Relaxed structures from a DFT study of one Cu atom on free-standing pristine monolayer 1T-TiS2

They can include metastable forms and reference structures, such as a clean host or a free molecule. Learned potentials proposed many of the starting structures, and made any amorphous part.

A slab (CuS32Ti16), relaxed in r2SCAN+rVV10:
49
Lattice="13.645 0 0 -6.8225 11.8169 0 0 0 17" pbc="T T F"
S 0.842 2.454 6.815
S 4.265 2.459 6.774
S 7.679 2.459 6.774
S 11.104 2.454 6.813
S -0.85 5.414 6.794
S 2.555 5.418 6.784
S 5.973 5.415 6.774
S 9.39 5.419 6.784
S -2.555 8.368 6.792
S 0.855 8.37 6.793
S 4.265 8.383 6.815
S 7.68 8.384 6.812
S -4.273 11.313 6.812
S -0.851 11.315 6.784
S 2.575 11.313 6.813
S 5.972 11.323 6.899
Ti -0.852 1.535 8.231
Ti 2.597 1.503 8.171
Ti 5.966 1.474 8.202
Ti 9.335 1.503 8.167
Ti 4.254 4.432 8.206
Ti 7.676 4.439 8.202
Ti -2.566 4.451 8.204
Ti 0.856 4.456 8.204
Ti 5.965 7.334 8.17
Ti -4.253 7.375 8.202
Ti -0.856 7.388 8.19
Ti 2.545 7.374 8.204
Ti -5.929 10.312 8.229
Ti -2.547 10.34 8.201
Ti 0.829 10.334 8.203
Ti 4.213 10.315 8.231
S 4.275 0.499 9.601
S 7.654 0.502 9.6
S 5.965 3.449 9.599
S -0.858 3.471 9.636
S 2.566 3.46 9.604
S 9.363 3.46 9.6
S -2.562 6.406 9.617
S 0.845 6.405 9.618
S 4.256 6.388 9.603
S 7.674 6.387 9.601
S -4.251 9.348 9.634
S 2.536 9.348 9.636
S -0.858 9.356 9.617
S 0.955 0.558 9.704
S 10.972 0.557 9.701
S 5.966 9.233 9.703
Cu 5.962 11.328 10.227

A slab (CuS32Ti16), relaxed in r2SCAN+rVV10:
49
Lattice="13.645 0 0 -6.8225 11.8169 0 0 0 17" pbc="T T F"
S -0.855 5.412 6.647
S 2.567 5.41 6.647
S 7.681 8.331 6.622
S 0.853 8.376 6.646
S -4.228 11.338 6.625
S 5.94 11.342 6.615
S 0.857 2.451 6.668
S 4.285 2.462 6.671
S 7.677 2.46 6.689
S 11.07 2.465 6.668
S 5.981 5.397 6.67
S 9.378 5.398 6.67
S -2.563 8.372 6.667
S 4.274 8.37 6.666
S -0.839 11.337 6.669
S 2.548 11.339 6.665
Ti 7.664 10.337 7.807
Ti 0.85 4.453 8.045
Ti -0.846 7.384 8.045
Ti 2.549 7.384 8.042
Ti 2.587 1.518 8.067
Ti 5.981 1.484 8.109
Ti 9.367 1.486 8.104
Ti 12.763 1.523 8.058
Ti 4.26 4.428 8.079
Ti 7.673 4.42 8.109
Ti 11.082 4.434 8.075
Ti 5.948 7.333 8.065
Ti 9.4 7.342 8.066
Ti 0.843 10.34 8.073
Ti -2.519 10.351 8.065
Ti 4.207 10.352 8.054
S 0.845 0.538 9.481
S 4.247 0.489 9.486
S 7.669 0.488 9.506
S 11.091 0.488 9.476
S -0.854 3.458 9.475
S 2.55 3.46 9.477
S 5.958 3.453 9.508
S 9.382 3.452 9.507
S -2.553 6.402 9.478
S 0.848 6.404 9.465
S 4.248 6.404 9.476
S 7.669 6.415 9.485
S -4.229 9.335 9.485
S -0.849 9.35 9.477
S 5.929 9.34 9.476
S 2.548 9.352 9.472
Cu 7.673 10.341 10.385

A slab (CuS32Ti16), relaxed in r2SCAN+rVV10:
49
Lattice="13.645 0 0 -6.8225 11.8169 0 0 0 17" pbc="T T F"
S 0.923 2.455 6.626
S 11.092 2.459 6.614
S -2.526 8.347 6.647
S 0.898 8.344 6.647
S -0.817 11.308 6.647
S 6.011 11.267 6.626
S 4.314 2.451 6.67
S 7.7 2.457 6.668
S -0.816 5.388 6.668
S 2.614 5.394 6.668
S 6.004 5.396 6.688
S 9.398 5.397 6.668
S 4.311 8.333 6.668
S 7.709 8.332 6.67
S -4.235 11.308 6.668
S 2.601 11.306 6.668
Ti -0.836 1.467 7.81
Ti -0.822 7.377 8.045
Ti -2.512 10.313 8.045
Ti 0.876 10.317 8.045
Ti 2.632 1.461 8.067
Ti 5.989 1.461 8.075
Ti 9.355 1.461 8.057
Ti 0.925 4.449 8.066
Ti 4.31 4.422 8.107
Ti 7.701 4.416 8.106
Ti -2.557 4.462 8.057
Ti 6.001 7.35 8.107
Ti -4.24 7.376 8.075
Ti 2.586 7.37 8.076
Ti -5.919 10.284 8.067
Ti 4.285 10.269 8.066
S 0.929 0.448 9.492
S 4.304 0.467 9.479
S 7.701 0.467 9.474
S 11.081 0.458 9.477
S 2.575 3.425 9.485
S 5.998 3.422 9.506
S 9.419 3.424 9.477
S -0.826 3.468 9.477
S -2.523 6.391 9.475
S 0.88 6.394 9.476
S 4.288 6.387 9.507
S 7.711 6.389 9.506
S -4.223 9.333 9.479
S -0.824 9.338 9.465
S 2.578 9.335 9.476
S 5.997 9.351 9.485
Cu -0.815 1.455 10.386

A slab (CuS32Ti16), relaxed in r2SCAN+rVV10:
49
Lattice="13.645 0 0 -6.8225 11.8169 0 0 0 17" pbc="T T F"
Cu -5.968 10.341 6.618
S 0.854 2.447 7.517
S 4.277 2.465 7.525
S 7.677 2.461 7.536
S 11.078 2.463 7.524
S -0.856 5.411 7.495
S 2.567 5.411 7.495
S 5.975 5.405 7.526
S 9.379 5.407 7.527
S 7.675 8.328 7.524
S -2.569 8.375 7.523
S 0.855 8.377 7.495
S 4.276 8.374 7.518
S -4.223 11.346 7.518
S -0.844 11.332 7.526
S 2.554 11.331 7.524
S 5.933 11.346 7.519
Ti -0.868 1.522 8.938
Ti 2.575 1.526 8.933
Ti 0.85 4.449 8.894
Ti 4.259 4.429 8.924
Ti 11.086 4.428 8.927
Ti -4.233 7.345 8.942
Ti 5.932 7.342 8.937
Ti -0.843 7.38 8.895
Ti 2.548 7.382 8.894
Ti -2.51 10.34 8.941
Ti 0.852 10.339 8.928
Ti 4.214 10.338 8.938
Ti 5.984 1.486 8.957
Ti 9.372 1.483 8.955
Ti 7.675 4.42 8.957
Ti 7.671 10.334 9.195
S 4.25 0.493 10.332
S 11.085 0.492 10.336
S -0.853 3.467 10.333
S 2.545 3.466 10.332
S -2.546 6.402 10.333
S 0.846 6.404 10.313
S 4.238 6.403 10.334
S 7.667 6.411 10.334
S -0.847 9.343 10.332
S 2.541 9.346 10.332
S 0.844 0.532 10.377
S 7.67 0.49 10.354
S 5.958 3.453 10.354
S 9.382 3.453 10.355
S -4.238 9.341 10.382
S 5.931 9.343 10.382
